Relaxed structures: P6/mmm YSi2(10-11) on Pmmn Ag3Sn(100)

3 cells of YSi2(10-11) on 2 of Ag3Sn(100), with [01-1-1] along [01-1]; the film is strained by −1.3% and −2.8% in the plane and +2.1% along its normal. The learned potential PET-MAD placed the film on the substrate, for up to three pairs of terminations. DFT then relaxed up to 6 Å on each side of the interface, with the rest of the substrate held and the rest of the film rigid, and the same atoms of each slab alone.

The interface (30 Ag, 30 Si, 10 Sn and 15 Y atoms), relaxed in r2SCAN+rVV10:
85
Lattice="5.1652 6.0215 0 -5.1652 6.0215 0 0 0 38.4" pbc="T T F"
Sn -4.267 6.025 7.339
Sn 0.898 6.025 7.339
Ag 0.903 3.01 7.58
Ag -1.718 4.535 7.596
Ag 3.447 4.535 7.596
Ag -1.718 7.51 7.595
Ag 3.447 7.51 7.595
Ag 0.903 9.031 7.58
Ag -3.458 4.561 9.936
Ag 1.707 4.561 9.936
Ag -0.854 6.023 9.944
Ag 4.311 6.023 9.944
Ag -3.455 7.484 9.936
Ag 1.71 7.484 9.936
Sn -0.892 3.013 9.955
Sn -0.892 9.035 9.955
Ag 0.894 3.011 12.345
Ag -1.74 4.516 12.345
Ag 3.425 4.516 12.345
Sn -4.296 6.021 12.345
Sn 0.869 6.021 12.345
Ag -1.74 7.527 12.345
Ag 3.425 7.527 12.345
Ag 0.894 9.032 12.345
Sn -0.839 3.055 14.724
Ag 1.757 4.502 14.684
Ag 1.757 7.534 14.685
Sn -0.835 8.979 14.727
Ag -3.387 4.516 14.777
Ag 4.236 6.015 14.751
Ag -3.384 7.518 14.782
Ag -0.879 6.02 14.88
Sn -4.425 6.014 17.043
Ag 0.846 3.043 17.116
Ag 3.371 4.383 17.093
Ag 3.371 7.638 17.089
Ag 0.855 8.985 17.128
Sn 0.997 6.011 17.156
Ag -1.836 4.561 17.386
Ag -1.848 7.473 17.416
Si -0.41 1.963 19.22
Si -0.419 9.992 19.229
Si -0.489 5.972 19.419
Y 1.758 3.994 19.997
Y 1.759 7.957 19.998
Y -3.416 5.973 20.062
Si -1.204 3.916 20.299
Si 4.029 5.979 20.312
Si -1.205 8.029 20.297
Si -2.651 3.958 22.124
Si 2.523 5.974 22.085
Si -2.651 7.99 22.123
Y -0.463 1.966 22.609
Y -0.461 5.974 22.574
Y -0.463 9.982 22.607
Si 1.75 3.98 22.97
Si -3.407 5.974 22.988
Si 1.75 7.967 22.97
Si 0.272 3.969 24.756
Si -4.894 5.976 24.756
Si 0.272 7.983 24.756
Y -2.689 3.97 25.211
Y 2.476 5.977 25.211
Y -2.689 7.984 25.211
Si -0.485 1.962 25.668
Si -0.485 5.977 25.668
Si -0.485 9.991 25.668
Si 3.122 3.975 27.412
Si -2.043 5.982 27.412
Si 3.122 7.989 27.412
Y 0.159 3.976 27.864
Y -5.006 5.983 27.864
Y 0.159 7.99 27.864
Si -2.848 3.974 28.281
Si 2.317 5.981 28.281
Si -2.848 7.989 28.281
Si 0.978 1.969 30.233
Si 0.977 5.984 30.233
Si 0.978 9.998 30.233
Y 3.168 3.978 30.354
Y -1.997 5.985 30.354
Y 3.168 7.992 30.354
Si 0.112 3.977 31.122
Si -5.053 5.984 31.122
Si 0.112 7.992 31.122

The strained slab of P6/mmm YSi2(10-11) alone (30 Si and 15 Y atoms), relaxed in r2SCAN+rVV10:
45
Lattice="5.1652 6.0215 0 -5.1652 6.0215 0 0 0 25.6" pbc="T T F"
Si -0.557 1.953 6.94
Si -0.557 5.968 6.94
Si -0.557 9.982 6.94
Si -1.439 3.961 7.738
Y 1.554 3.961 7.656
Y -3.612 5.968 7.656
Si 3.726 5.968 7.738
Si -1.439 7.975 7.738
Y 1.554 7.976 7.656
Si -2.74 3.962 9.729
Si 2.425 5.969 9.729
Si -2.74 7.976 9.729
Y -0.575 1.955 10.16
Y -0.575 5.969 10.16
Y -0.575 9.984 10.16
Si 1.615 3.962 10.549
Si -3.55 5.969 10.549
Si 1.615 7.976 10.549
Si 0.155 3.965 12.339
Si -5.01 5.972 12.339
Si 0.155 7.98 12.339
Y -2.806 3.966 12.794
Y 2.359 5.973 12.794
Y -2.806 7.981 12.794
Si -0.602 1.959 13.252
Si -0.602 5.973 13.252
Si -0.602 9.987 13.252
Si 3.005 3.971 14.995
Si -2.16 5.978 14.995
Si 3.005 7.986 14.995
Y 0.042 3.972 15.447
Y -5.123 5.979 15.447
Y 0.042 7.986 15.447
Si -2.965 3.97 15.864
Si 2.2 5.978 15.864
Si -2.965 7.985 15.864
Si 0.861 1.966 17.817
Si 0.861 5.98 17.817
Si 0.861 9.994 17.817
Y 3.051 3.974 17.937
Y -2.114 5.981 17.937
Y 3.051 7.989 17.937
Si -0.005 3.973 18.706
Si -0.005 7.988 18.706
Si -0.005 12.002 18.706
